Relaxed point defects in Ag2CdZn3Ga2S8 (P1)

Each is one defect in a periodic cell, named by the atoms that it adds and removes. Nearby atoms may have rearranged, and its site needn't be the most stable one. Unless it was free, the lattice is the bulk crystal's, which may come from another functional.

Ga in place of one S atom (Ag8Cd4Ga9S31Zn12, charge +3), relaxed in r2SCAN:
64
Lattice="-6.4215 6.6469 7.9221 -6.4219 -6.6708 -7.9201 6.4132 -6.6933 7.9127" pbc="T T T"
Ag -3.185 -4.507 -3.871
S -4.186 -6.849 -3.825
S -7.109 -4.583 -3.8
Zn -6.376 -3.375 -1.969
Zn -3.251 -7.735 -1.85
S -4.076 -3.257 -1.851
S -0.964 -11.05 -0.104
Ag -6.4 -6.682 -0.053
S -7.333 -4.306 -0.085
S -0.952 -4.343 -0.118
S -3.911 -6.511 -0.001
Ga -3.22 -4.328 -0.035
Ga -10.82 -1.34 0.013
Ag -6.485 -0.078 -0.038
Ag -0.165 -0.049 -0.042
Zn -3.238 -7.663 1.88
S -3.82 -3.285 1.9
Cd -0.104 -10.005 2.006
Cd -6.311 -3.396 2.029
Zn -3.26 -1.018 1.968
S -0.906 -7.623 2.094
Cd -0.236 -3.413 2.081
S -0.899 -0.982 2.136
S -7.312 -1.049 2.165
Zn -9.405 -1.567 2.78
S -4.202 -6.882 3.886
Ga -0.017 -6.756 3.985
S 2.266 -6.821 4.003
Ag -3.198 -4.554 4.047
Ag 3.181 -4.433 4.021
S -4.158 -0.158 3.972
S -7.106 2.072 4.038
Ag -3.213 2.213 3.99
S -7.132 -4.597 4.087
Ga -6.443 -0.091 4.06
Ga -0.072 -0.097 4.056
S -0.697 -4.61 4.191
Zn -3.017 -8.322 5.139
S -0.889 -7.926 5.763
S -7.325 -1.194 5.845
S -0.91 -1.21 5.841
Zn -3.247 -1.087 5.891
Zn -6.578 3.267 5.898
Zn 3.139 -7.761 5.976
Zn -6.527 -3.36 5.958
S -4.157 -3.278 6.027
Zn 0.003 -3.34 5.996
S 2.327 -3.259 6.1
S -4.172 3.355 6.185
S -1.009 -4.377 7.834
S 2.466 -6.581 7.921
Ga 3.169 -4.39 7.897
Ga -3.125 -3.775 7.9
Ag -6.348 -0.024 7.872
S -3.852 0.016 7.92
Ga -3.127 2.154 7.9
S -4.043 3.352 9.683
S 2.548 -3.262 9.782
S -3.963 -3.291 9.863
Cd 0.032 -3.332 9.909
Zn -3.244 -1.039 9.975
S -0.923 -1 10.007
Ga -0.091 -0.11 11.901
S -0.906 -1.229 13.712

Ga in place of one S atom (Ag8Cd4Ga9S31Zn12, charge +5), loosely relaxed in r2SCAN:
64
Lattice="-6.4215 6.6469 7.9221 -6.4219 -6.6708 -7.9201 6.4132 -6.6933 7.9127" pbc="T T T"
Ag -3.227 -4.46 -3.914
S -4.13 -6.819 -3.849
S -7.089 -4.553 -3.809
Zn -6.351 -3.387 -1.954
Zn -3.181 -7.677 -1.878
S -4.031 -3.214 -1.865
S -0.925 -11.159 -0.113
Ag -6.303 -6.682 -0.096
S -7.286 -4.324 -0.067
S -0.81 -4.175 -0.099
Ag -0.31 -0.21 -0.064
S -3.8 -6.438 -0.009
Ga -3.211 -4.244 -0.042
Ag -6.477 -0.062 -0.045
Zn -3.166 -7.626 1.881
S -3.739 -3.236 1.917
Zn -3.274 -0.939 1.935
Cd -0.089 -9.99 1.965
S -0.842 -7.583 2.046
Cd -6.266 -3.385 2.029
S -7.325 -1.088 2.129
S -0.83 -0.976 2.157
Cd -0.68 -3.487 2.438
Zn -9.464 -1.516 2.641
S -4.158 -6.85 3.871
S -7.16 1.979 3.87
Ag -3.172 2.166 3.922
Ga 0.018 -6.841 3.994
S 2.296 -6.809 3.979
Ga -6.437 -0.169 4.024
S -4.148 -0.15 3.956
S -7.108 -4.545 4.093
Ag -3.226 -4.527 4.111
Ga 0.019 -0.032 4.111
Ag 3.232 -4.493 4.168
S -0.728 -4.748 4.439
Zn -3.03 -8.215 5.243
Zn -6.663 3.203 5.606
S -0.867 -7.967 5.786
S -0.88 -1.209 5.808
S -7.268 -1.165 5.889
Zn -3.218 -1.05 5.883
Zn 3.128 -7.708 5.962
Zn -6.49 -3.348 5.996
Zn 0.071 -3.305 6.088
S -4.133 -3.226 6.054
S 2.375 -3.187 6.12
S -4.221 3.423 6.21
S 2.481 -6.539 7.9
S -0.973 -4.358 7.878
Ga 3.201 -4.35 7.894
Ga -3.072 -3.719 7.915
Ag -6.29 0.087 7.858
S -3.808 0.058 7.906
Ga -3.074 2.179 7.916
Ga -5.573 4.206 8.003
S -4.179 3.363 9.668
S 2.616 -3.216 9.782
Cd 0.109 -3.269 9.88
S -3.958 -3.241 9.854
Zn -3.208 -1.017 9.948
S -0.884 -0.959 9.981
Ga -0.023 -0.028 11.825
S -0.851 -1.227 13.633

Ga in place of one S atom (Ag8Cd4Ga9S31Zn12, charge -1), loosely relaxed in r2SCAN:
64
Lattice="-6.4215 6.6469 7.9221 -6.4219 -6.6708 -7.9201 6.4132 -6.6933 7.9127" pbc="T T T"
S -4.238 -6.965 -3.986
Ag -3.28 -4.679 -3.672
S -7.359 -4.723 -3.649
Zn -3.245 -7.794 -1.984
Zn -6.486 -3.39 -1.972
S -4.144 -3.258 -1.811
Ag -6.372 -6.64 -0.176
S -0.976 -4.352 -0.162
S -7.408 -4.308 -0.071
Ag -6.342 -0.152 -0.064
S -0.991 -10.953 -0.023
S -3.865 -6.593 -0.031
Ga -3.243 -4.385 -0.02
S -3.912 -3.33 1.882
Zn -9.712 -1.129 1.887
Zn -3.214 -7.761 1.965
Cd -0.042 -3.351 1.953
Zn -3.251 -1.074 1.986
S -0.902 -7.772 2.104
Cd -6.453 -3.373 2.053
S -7.375 -1.014 2.103
S -0.92 -0.983 2.09
Cd 0.085 -10.254 2.261
Ag -3.447 2.071 3.903
S -4.121 -6.927 3.975
Ga -0.046 -6.792 3.952
S 2.248 -6.775 4.046
Ga -6.398 -6.736 4.049
S -0.726 -4.616 4.024
S -4.244 -0.329 3.996
Ga -6.529 -0.092 3.989
Ga -0.121 -0.142 4.043
S -7.206 2.113 3.988
Ag -3.27 -4.515 4.088
S -7.076 -4.568 4.179
S -0.886 -7.923 5.761
S -0.925 -1.294 5.825
S -7.324 -1.177 5.825
Zn -3.225 -7.937 5.886
Zn 3.158 -7.749 5.938
Zn 0.002 -3.433 5.882
Zn -6.502 3.314 5.887
Zn -3.29 -1.193 6.011
S -4.162 3.292 6.025
Zn -6.414 -3.345 6.056
S 2.329 -3.287 6.059
S -4.098 -3.363 6.18
S -0.841 -4.5 7.7
S -3.865 -6.792 7.796
Ag -6.372 -6.627 7.858
S 2.568 -6.613 7.929
Ga 3.182 -4.381 7.88
Ag -6.35 -0.062 7.944
Ga -3.267 2.245 7.853
Ga -3.146 -4.576 8.023
S -3.841 0.05 7.951
S 2.426 -3.301 9.746
Ga -3.894 -3.274 9.846
Cd -0.148 -3.267 9.759
S -3.936 3.303 9.763
Zn -3.095 -1.078 10.023
S -0.768 -0.827 10.016
Ag -3.167 2.184 11.917
S -0.906 -1.208 13.723

Ga in place of one S atom (Ag8Cd4Ga9S31Zn12, charge -3), loosely relaxed in r2SCAN:
64
Lattice="-6.4215 6.6469 7.9221 -6.4219 -6.6708 -7.9201 6.4132 -6.6933 7.9127" pbc="T T T"
S -4.198 -6.973 -3.93
S -7.337 -4.688 -3.685
Zn -3.231 -7.823 -1.973
Zn -6.409 -3.4 -2.001
S -4.075 -3.338 -1.843
Ag -6.335 -6.683 -0.111
S -7.333 -4.303 -0.078
S -1.01 -11.012 -0.024
S -3.825 -6.609 -0.025
Ga -3.211 -4.399 -0.036
S -0.93 -4.324 -0.036
Ag -6.335 -0.031 -0.001
S -3.903 -3.328 1.845
Zn -3.197 -1.092 1.939
Zn -9.666 -1.031 1.926
Zn -3.311 -7.879 1.976
S -0.995 -7.68 2.142
Cd -6.443 -3.368 2.076
Cd 0.046 -3.344 2.062
S -0.864 -0.985 2.11
Cd 0.053 -10.101 2.181
S -7.318 -0.997 2.169
Ag -3.447 2.15 3.803
Ag -3.18 -4.598 3.945
S -4.126 -0.321 3.942
S -4.15 -6.936 3.976
Ga -0.03 -6.793 3.996
S 2.244 -6.838 4.013
Ag -9.567 2.059 3.958
S -0.666 -4.602 4.11
Ga -6.408 -0.176 4.093
Ga -0.067 -0.097 4.056
S -7.098 -4.609 4.169
S -6.93 1.968 4.301
S -0.837 -7.917 5.812
S -0.882 -1.268 5.832
Zn -3.18 -7.847 5.912
Zn 3.157 -7.823 5.907
S -4.108 -3.352 5.915
S -7.302 -1.274 5.878
Zn -3.244 -1.202 5.947
Zn 0.026 -3.415 6.017
S 2.352 -3.323 6.045
Zn -6.377 3.327 6.049
S -4.052 3.378 5.997
Zn -6.409 -3.419 6.055
Ag -6.353 -6.673 7.831
S -3.852 -6.748 7.813
S -0.935 -4.446 7.762
S -3.864 0.17 7.786
Ga -3.189 2.325 7.804
S 2.588 -6.642 7.897
Ga -3.327 -4.398 7.916
Ga 3.15 -4.373 7.927
Ag -6.369 -0.082 7.962
S 2.231 -3.32 9.684
Zn -3.282 -1.082 9.747
S -3.853 3.352 9.743
Ga -3.94 -3.314 9.896
S -0.842 -0.849 9.99
Cd -1.287 -3.41 10.105
Ga -0.015 -0.117 11.915
Ag -3.196 2.121 11.9
S -0.895 -1.244 13.714

Ga in place of one S atom (Ag8Cd4Ga9S31Zn12, charge +2, atomic moments summing to 0.6 μB), relaxed in r2SCAN:
64
Lattice="-6.4215 6.6469 7.9221 -6.4219 -6.6708 -7.9201 6.4132 -6.6933 7.9127" pbc="T T T"
Ag -6.258 -6.507 -7.591
S -4.192 -6.945 -3.965
S -7.129 -4.606 -3.901
Ag -3.281 -4.574 -3.93
Zn -3.254 -7.808 -1.992
Zn -6.516 -3.424 -2.015
S -4.168 -3.358 -1.873
S -0.999 -11.073 -0.191
S -7.346 -4.426 -0.123
S -1.017 -4.05 -0.15
S -3.865 -6.609 -0.033
Ga -3.291 -4.399 -0.045
Cd -0.022 -10.014 1.939
Zn -3.172 -7.755 1.904
S -3.915 -3.349 1.865
S -0.848 -7.628 2.004
Cd -6.441 -3.381 1.965
Zn -9.66 -1.13 1.978
Zn -3.281 -1.112 2.028
Cd 0.061 -3.418 2.054
S -0.939 -1.07 2.142
S -7.34 -1.034 2.084
S -4.062 -6.92 3.921
S 2.222 -6.947 4.007
Ga -0.081 -6.79 3.975
Ga -6.304 -6.704 3.977
Ag 3.199 -4.595 4.045
Ag -3.228 -4.515 4.032
S -4.21 -0.282 4.002
Ga -6.499 -0.164 3.98
Ga -0.056 -0.105 4.03
S -7.156 2.034 4.03
Ag -3.229 2.049 3.975
S -7.114 -4.587 4.1
S -0.711 -4.618 4.106
S -0.907 -7.934 5.77
S -7.321 -1.177 5.849
S -0.913 -1.21 5.825
Zn -3.241 -7.829 5.902
Zn -0.04 -3.368 5.947
Zn -6.435 -3.323 5.928
Zn -6.165 2.651 5.931
Zn -3.265 -1.152 5.978
Zn 2.69 -7.817 6.109
S -4.114 -3.327 6.081
S 2.299 -3.314 6.058
S -4.024 3.31 6.079
Ag -0.08 -6.722 7.831
S -0.963 -4.351 7.815
Ag -6.409 0.237 7.809
S -3.847 -6.652 7.878
Ga -3.227 -4.402 7.875
Ga 3.129 -4.373 7.879
Ag 0.035 -0.133 7.916
S -3.893 0.038 7.939
Ga -3.177 2.218 7.919
S 2.435 -6.573 8.031
S -3.908 -3.363 9.78
S 2.553 -3.315 9.794
S -3.86 3.295 9.8
Cd 0.029 -3.351 9.89
Zn -3.248 -1.122 9.911
S -0.907 -1.013 10.128
Ga -1.131 -0.809 14.072

Ga in place of one S atom (Ag8Cd4Ga9S31Zn12, charge +4, atomic moments summing to 0.7 μB), loosely relaxed in r2SCAN:
64
Lattice="-6.4215 6.6469 7.9221 -6.4219 -6.6708 -7.9201 6.4132 -6.6933 7.9127" pbc="T T T"
S -4.162 -6.857 -3.854
Ag -3.231 -4.509 -3.889
S -7.083 -4.551 -3.805
Zn -6.352 -3.377 -1.955
Zn -3.206 -7.704 -1.875
S -4.039 -3.236 -1.856
S -0.948 -11.083 -0.102
Ag -6.297 -6.662 -0.083
S -7.294 -4.314 -0.073
S -0.818 -4.147 -0.088
Ag -0.283 -0.088 -0.075
S -3.805 -6.461 -0.008
Ga -3.16 -4.267 -0.043
Ag -6.472 -0.062 -0.041
Zn -3.183 -7.646 1.887
S -3.764 -3.262 1.906
Cd -0.082 -9.976 1.986
Cd -6.274 -3.383 2.025
Zn -3.292 -0.973 1.957
S -0.857 -7.581 2.059
S -7.329 -1.07 2.137
S -0.91 -0.953 2.178
Cd -0.503 -3.434 2.345
Zn -9.449 -1.566 2.676
S -4.182 -6.878 3.881
S -7.153 2.024 3.944
Ag -3.173 2.165 3.948
Ga -0.003 -6.804 3.997
S 2.274 -6.818 3.975
S -4.17 -0.159 3.967
Ga -6.457 -0.132 4.033
S -7.109 -4.554 4.094
Ag -3.228 -4.552 4.072
Ag 3.214 -4.472 4.084
Ga -0.031 -0.054 4.089
S -0.729 -4.692 4.367
Zn -3.033 -8.255 5.232
Zn -6.595 3.238 5.71
S -0.875 -7.948 5.784
S -0.882 -1.197 5.841
Zn 3.124 -7.732 5.947
S -7.286 -1.167 5.877
Zn -3.22 -1.073 5.878
Zn -6.495 -3.341 5.988
S -4.133 -3.252 6.04
Zn 0.053 -3.307 6.066
S 2.362 -3.22 6.104
S -4.159 3.325 6.152
S 2.482 -6.559 7.903
S -0.98 -4.359 7.869
Ga 3.18 -4.363 7.899
Ga -3.084 -3.731 7.91
S -3.835 0.017 7.902
Ag -6.332 0.112 7.857
Ga -3.077 2.13 7.906
Ga -5.278 4.516 7.994
S -4.095 3.276 9.708
S 2.588 -3.235 9.788
S -3.948 -3.264 9.863
Cd 0.076 -3.284 9.904
Zn -3.212 -1.027 9.95
S -0.89 -0.959 9.964
Ga -0.062 -0.06 11.847
S -0.912 -1.231 13.618

Ga in place of one S atom (Ag8Cd4Ga9S31Zn12, charge -2, atomic moments summing to 0.6 μB), relaxed in r2SCAN:
64
Lattice="-6.4215 6.6469 7.9221 -6.4219 -6.6708 -7.9201 6.4132 -6.6933 7.9127" pbc="T T T"
S -4.191 -6.936 -3.97
S -7.29 -4.655 -3.753
Ag -3.124 -4.602 -3.781
Zn -3.235 -7.797 -1.987
Zn -6.446 -3.396 -2.011
S -4.106 -3.297 -1.82
Ag -6.321 -6.658 -0.173
S -7.358 -4.311 -0.093
S -0.937 -4.335 -0.092
S -10.287 -0.122 -0.112
S -1.018 -10.986 -0.038
S -3.828 -6.603 -0.028
Ga -3.214 -4.397 -0.031
Ag -6.328 -0.064 -0.023
S -3.894 -3.338 1.864
Zn -9.676 -1.1 1.916
Zn -3.316 -7.879 1.972
Cd 0.01 -3.355 2.018
Zn -3.21 -1.089 1.966
Cd 0.067 -10.04 2.116
S -0.995 -7.664 2.118
Cd -6.435 -3.386 2.052
S -7.331 -1.013 2.134
S -0.878 -0.989 2.094
Ag -3.4 2.134 3.787
S -4.138 -6.948 3.984
Ga -0.065 -6.784 3.984
S 2.232 -6.816 4.039
Ag -3.223 -4.576 4.012
S -4.147 -0.323 3.981
Ga -6.433 -0.149 4.034
Ga -0.073 -0.089 4.024
S -0.69 -4.597 4.082
S -7.078 -4.582 4.177
S -6.987 2.029 4.162
S -0.86 -7.917 5.799
S -0.888 -1.255 5.806
S -7.304 -1.218 5.847
Zn -3.205 -7.932 5.893
Zn 3.154 -7.792 5.944
S -4.104 -3.37 6.04
Zn 0.025 -3.403 5.963
S 2.348 -3.299 6.044
Zn -3.249 -1.214 5.987
Zn -6.408 3.322 5.986
S -4.078 3.279 6.019
Zn -6.419 -3.372 6.055
S -0.913 -4.467 7.719
Ag -6.381 -6.651 7.836
S 2.587 -6.62 7.921
Ga -3.274 -4.539 7.944
Ga 3.138 -4.348 7.935
Ag -6.343 -0.067 7.939
S -3.835 0.049 7.919
Ga -3.212 2.24 7.851
S 2.212 -3.315 9.701
S -3.881 3.307 9.761
Ga -3.889 -3.383 9.915
Cd -1.163 -3.301 9.976
Zn -3.178 -1.085 9.988
S -0.804 -0.755 9.99
Ag -3.17 2.142 11.921
Ga 0.009 -0.087 11.953
S -0.904 -1.237 13.71

Ga in place of one Ag atom (Ag7Cd4Ga9S32Zn12, charge +2), relaxed in r2SCAN:
64
Lattice="-6.4215 6.6469 7.9221 -6.4219 -6.6708 -7.9201 6.4132 -6.6933 7.9127" pbc="T T T"
S -4.152 -6.91 -3.927
Ag -3.21 -4.544 -3.873
S -7.148 -4.588 -3.825
Zn -6.454 -3.352 -1.958
Zn -3.258 -7.81 -1.927
S -4.106 -3.304 -1.836
S -0.892 -11.153 -0.104
S -7.348 -4.379 -0.099
S -0.982 -4.358 -0.105
Ga -0.048 -13.306 -0.028
S -3.91 -6.61 -0.004
Ga -3.257 -4.405 -0.024
Zn -3.234 -7.757 1.936
S -3.888 -3.328 1.883
Zn -3.29 -1.087 1.938
S -0.837 -0.924 1.944
Cd 0.012 -3.436 1.99
Cd -6.435 -3.32 1.992
Zn -9.688 -1.147 2.033
Cd -0.001 -9.984 2.062
S -0.906 -7.65 2.091
S -7.375 -0.96 2.112
S -4.163 -6.938 3.955
S 2.238 -6.95 3.992
Ga -0.063 -6.791 4.025
Ag -3.225 -4.577 4.02
Ag 3.155 -4.585 4.036
S -4.185 -0.277 3.953
Ga -6.487 -0.108 4.035
Ga 0.01 -0.041 4.009
Ag -3.267 2.085 4.039
S -7.147 -4.596 4.084
S -0.698 -4.609 4.091
S -7.104 2.088 4.125
S -0.904 -1.229 5.717
S -0.95 -7.889 5.828
S -7.329 -1.236 5.848
Zn -3.285 -7.882 5.887
Zn -6.422 -3.365 5.893
Zn -3.249 -1.124 5.937
Zn 3.113 -7.82 5.978
Zn -0.037 -3.39 5.952
Zn -6.415 3.255 6
S -4.111 -3.313 6.052
S 2.322 -3.332 6.096
S -4.098 3.328 6.101
S -1.025 -4.378 7.807
Ag -0.004 -6.715 7.865
S -4.118 -6.61 7.911
S 2.51 -6.628 7.909
Ga 3.135 -4.44 7.898
Ga -3.293 -4.334 7.89
Ag -0.012 -0.099 7.867
Ag -6.342 -0.034 7.866
S -3.841 0.04 7.912
Ga -3.191 2.244 7.899
S 2.553 -3.352 9.788
S -3.909 -3.348 9.82
S -3.891 3.3 9.797
Cd -0.003 -3.405 9.911
Zn -3.246 -1.089 9.901
S -0.913 -1.039 10.114
Ga -0.005 -0.057 11.93
S -0.829 -1.128 13.913

Ga in place of one Ag atom (Ag7Cd4Ga9S32Zn12, charge +1, atomic moments summing to 0.7 μB), relaxed in r2SCAN:
64
Lattice="-6.4215 6.6469 7.9221 -6.4219 -6.6708 -7.9201 6.4132 -6.6933 7.9127" pbc="T T T"
S -4.172 -6.925 -3.926
Ag -3.24 -4.551 -3.882
S -7.139 -4.584 -3.813
Zn -6.46 -3.35 -1.96
Zn -3.247 -7.815 -1.946
S -4.12 -3.309 -1.835
S -0.917 -11.113 -0.104
Ag -6.373 -6.698 -0.053
S -7.383 -4.352 -0.103
S -0.971 -4.321 -0.099
S -3.866 -6.608 -0.006
Ga -3.244 -4.393 -0.024
Ga -0.061 -0.054 -0.032
S -3.907 -3.336 1.884
Cd -0.004 -10.02 2.035
Zn -3.237 -7.763 1.957
Cd -0.007 -3.385 2.015
Cd -6.446 -3.343 1.999
Zn -9.666 -1.102 2.002
Zn -3.279 -1.096 1.984
S -0.907 -7.671 2.091
S -7.342 -0.978 2.115
S -0.909 -0.974 2.14
S -4.183 -6.949 3.962
S 2.221 -6.933 3.969
Ga -0.072 -6.78 4.008
Ag -3.244 -4.58 4.028
Ag 3.167 -4.571 4.024
S -4.191 -0.268 3.978
Ga -6.484 -0.113 4.035
Ag -3.258 2.096 4.044
S -7.135 -4.608 4.089
S -0.711 -4.601 4.103
Ga -0.027 -0.068 4.071
S -7.127 2.067 4.108
S -0.92 -7.884 5.816
S -7.32 -1.243 5.839
S -0.898 -1.213 5.824
Zn -3.262 -7.841 5.926
Zn 3.111 -7.825 5.935
Zn -6.428 -3.387 5.926
Zn -0.029 -3.375 5.956
Zn -3.25 -1.135 5.951
Zn -6.446 3.276 5.958
S -4.104 -3.322 6.075
S 2.32 -3.332 6.09
S -4.118 3.361 6.093
S -0.97 -4.372 7.816
Ag 0.032 -6.718 7.866
S -3.95 -6.601 7.913
S 2.557 -6.639 7.912
Ga -3.238 -4.373 7.895
Ga 3.17 -4.43 7.894
Ag -6.372 -0.021 7.866
S -3.867 0.055 7.91
Ga -3.23 2.266 7.896
S 2.542 -3.352 9.791
S -3.902 -3.345 9.806
S -3.904 3.334 9.798
Cd -0.005 -3.389 9.927
Zn -3.249 -1.09 9.891
S -0.911 -1.02 10.011
Ga -0.044 -0.097 11.878
S -0.925 -1.226 13.691

Ga in place of one Cd atom (Ag8Cd3Ga9S32Zn12, charge +1), loosely relaxed in r2SCAN:
64
Lattice="-6.4215 6.6469 7.9221 -6.4219 -6.6708 -7.9201 6.4132 -6.6933 7.9127" pbc="T T T"
S -4.185 -6.907 -3.943
Ag -3.205 -4.55 -3.887
S -7.159 -4.599 -3.813
Zn -3.243 -7.792 -1.98
Zn -6.456 -3.379 -1.957
S -4.111 -3.323 -1.845
S -0.956 -4.364 -0.153
S -1.038 -10.971 -0.095
S -7.386 -4.389 -0.093
S -3.884 -6.62 -0.013
Ga -3.231 -4.405 -0.036
S -3.883 -3.344 1.875
Cd -0.052 -10.037 2.025
Zn -3.3 -7.744 1.978
Cd -6.419 -3.376 1.997
Cd -0.046 -3.383 2.004
Zn -9.675 -1.103 1.988
Zn -3.223 -1.095 1.976
S -0.963 -7.678 2.115
S -7.334 -1.011 2.079
S -0.892 -0.994 2.099
Ga -6.462 -0.104 3.948
S -7.055 2.171 3.922
S -4.178 -6.957 3.999
S 2.235 -6.954 3.96
Ga -0.069 -6.789 4.015
Ag -3.246 -4.576 4.038
Ag 3.171 -4.58 4.009
S -4.18 -0.264 3.969
Ga -0.064 -0.104 4.018
Ag -3.266 2.123 3.998
S -7.128 -4.655 4.076
S -0.704 -4.606 4.151
S -0.889 -7.894 5.835
S -7.308 -1.18 5.778
S -0.914 -1.218 5.825
Zn 3.15 -7.832 5.942
Zn -6.473 -3.379 5.943
Zn -6.443 3.334 5.939
Zn -3.235 -7.848 5.969
Zn -0.008 -3.349 5.985
Zn -3.267 -1.156 5.96
S -4.111 -3.343 6.108
S 2.315 -3.311 6.063
S -4.108 3.344 6.084
Ag -6.377 -6.652 7.884
Ag 0.021 -6.669 7.862
S -3.853 -6.621 7.916
S 2.531 -6.635 7.91
Ga -3.261 -4.408 7.94
Ga 3.112 -4.425 7.871
Ag -6.368 -0.071 7.893
Ag 0.02 -0.066 7.9
S -3.851 0.03 7.939
Ga -3.24 2.258 7.906
S -0.915 -4.265 7.992
S -3.94 -3.367 9.826
S 2.275 -3.338 9.78
S -3.923 3.325 9.798
Ga -0.038 -3.377 9.917
Zn -3.249 -1.146 9.893
S -0.837 -1.226 10.052
Ga -0.034 -0.154 11.968
S -0.911 -1.219 13.764

Ga in place of one Cd atom (Ag8Cd3Ga9S32Zn12, charge -1), relaxed in r2SCAN:
64
Lattice="-6.4215 6.6469 7.9221 -6.4219 -6.6708 -7.9201 6.4132 -6.6933 7.9127" pbc="T T T"
S -4.189 -6.963 -3.951
Ag -3.323 -4.543 -3.961
S -7.122 -4.602 -3.794
Zn -3.254 -7.849 -1.976
Zn -6.461 -3.329 -1.967
S -4.124 -3.312 -1.838
S -0.852 -11.165 -0.185
Ag -6.356 -6.696 -0.096
S -7.407 -4.337 -0.129
S -0.982 -4.295 -0.065
S -3.862 -6.617 -0.027
Ga -3.249 -4.397 -0.031
Zn -3.205 -7.769 1.938
S -3.931 -3.344 1.871
Cd -0.202 -10.032 1.969
Cd -6.475 -3.402 2.002
Zn -9.656 -1.121 1.967
Zn -3.26 -1.093 1.97
S -0.871 -7.583 2.103
Cd -0.022 -3.348 2.057
S -7.33 -1.027 2.118
S -0.922 -0.982 2.116
S -4.232 -6.985 3.933
S 2.212 -6.921 4.007
Ga -0.063 -6.753 4.042
Ag -3.26 -4.625 4
S -4.216 -0.3 3.973
Ga -0.054 -0.102 4.025
S -7.122 -4.595 4.116
Ag 3.181 -4.556 4.058
Ga -6.523 -0.152 4.06
Ag -3.289 2.057 4.092
S -0.717 -4.58 4.15
S -7.245 1.95 4.177
S -0.919 -7.864 5.837
S -0.902 -1.225 5.812
Zn -3.278 -7.824 5.927
S -7.332 -1.303 5.852
Zn -3.251 -1.15 5.94
Zn -6.494 3.23 5.917
Zn 3.16 -7.834 5.954
Zn -6.383 -3.418 5.952
Zn -0.059 -3.405 6.051
S -4.066 -3.341 6.065
S 2.299 -3.345 6.12
S -4.148 3.359 6.09
Ag -6.417 0.012 7.811
Ag -6.332 6.476 7.829
S -3.847 -6.639 7.913
Ag 0.017 -6.604 7.909
S 2.545 -6.631 7.902
Ga -3.224 -4.4 7.917
Ga 3.297 -4.443 7.867
S -3.914 0.051 7.869
Ga -3.254 2.25 7.879
S -0.973 -4.272 7.958
S 2.955 -3.389 9.801
S -4.03 -3.333 9.773
S -3.909 3.3 9.799
Zn -3.334 -1.096 9.892
S -1.077 -0.748 9.946
Ga 0.167 -3.171 10.109
Ga -0.121 -0.119 11.866
S -0.92 -1.278 13.671

Ga in place of one Zn atom (Ag8Cd4Ga9S32Zn11, charge +1), loosely relaxed in r2SCAN:
64
Lattice="-6.4215 6.6469 7.9221 -6.4219 -6.6708 -7.9201 6.4132 -6.6933 7.9127" pbc="T T T"
S -4.187 -6.926 -3.941
Ag -3.266 -4.556 -3.892
S -7.135 -4.591 -3.82
Zn -3.262 -7.814 -1.973
Zn -6.469 -3.361 -1.973
S -4.12 -3.309 -1.847
S -0.968 -11.029 -0.107
Ag -6.373 -6.679 -0.054
S -7.408 -4.337 -0.103
S -0.953 -4.32 -0.126
S -3.859 -6.61 -0.006
Ga -3.282 -4.394 -0.039
S -3.903 -3.339 1.874
Cd -0.019 -10.038 2.002
Zn -3.232 -7.774 1.967
Cd -6.452 -3.353 2.014
Cd 0.001 -3.333 2.046
Zn -9.661 -1.087 1.983
Zn -3.242 -1.089 1.984
S -0.905 -7.665 2.102
S -7.326 -0.967 2.128
S -0.911 -0.988 2.114
S -4.182 -6.96 3.97
S 2.234 -6.947 3.988
Ga -0.063 -6.784 4.018
Ag -3.253 -4.581 4.034
Ag 3.165 -4.575 4.041
S -4.184 -0.267 3.991
Ga -6.465 -0.133 4.049
Ga -0.06 -0.098 4.028
Ag -3.243 2.097 4.017
S -7.136 -4.623 4.107
S -0.716 -4.609 4.096
S -7.117 2.101 4.127
S -0.921 -7.897 5.817
S -7.329 -1.221 5.839
S -0.899 -1.209 5.83
Zn -0.038 -3.373 5.95
Zn -3.262 -7.792 5.954
Zn 3.13 -7.825 5.969
Zn -6.453 -3.386 5.959
Zn -3.243 -1.163 5.957
Ga -6.469 3.29 5.961
S -4.117 -3.335 6.086
S 2.302 -3.319 6.085
S -4.169 3.349 6.086
S -0.967 -4.376 7.814
Ag -6.379 -6.712 7.892
Ag 0.048 -6.72 7.859
S -3.878 -6.638 7.914
S 2.556 -6.629 7.918
Ga -3.239 -4.419 7.892
Ga 3.183 -4.409 7.885
Ag -6.373 -0.047 7.88
S -3.873 0.035 7.919
Ga -3.251 2.235 7.925
S -3.902 -3.36 9.799
S 2.517 -3.346 9.794
S -3.899 3.328 9.804
Cd -0.009 -3.34 9.882
Zn -3.252 -1.113 9.906
S -0.917 -0.996 10.025
Ga -0.035 -0.109 11.906
S -0.882 -1.274 13.74
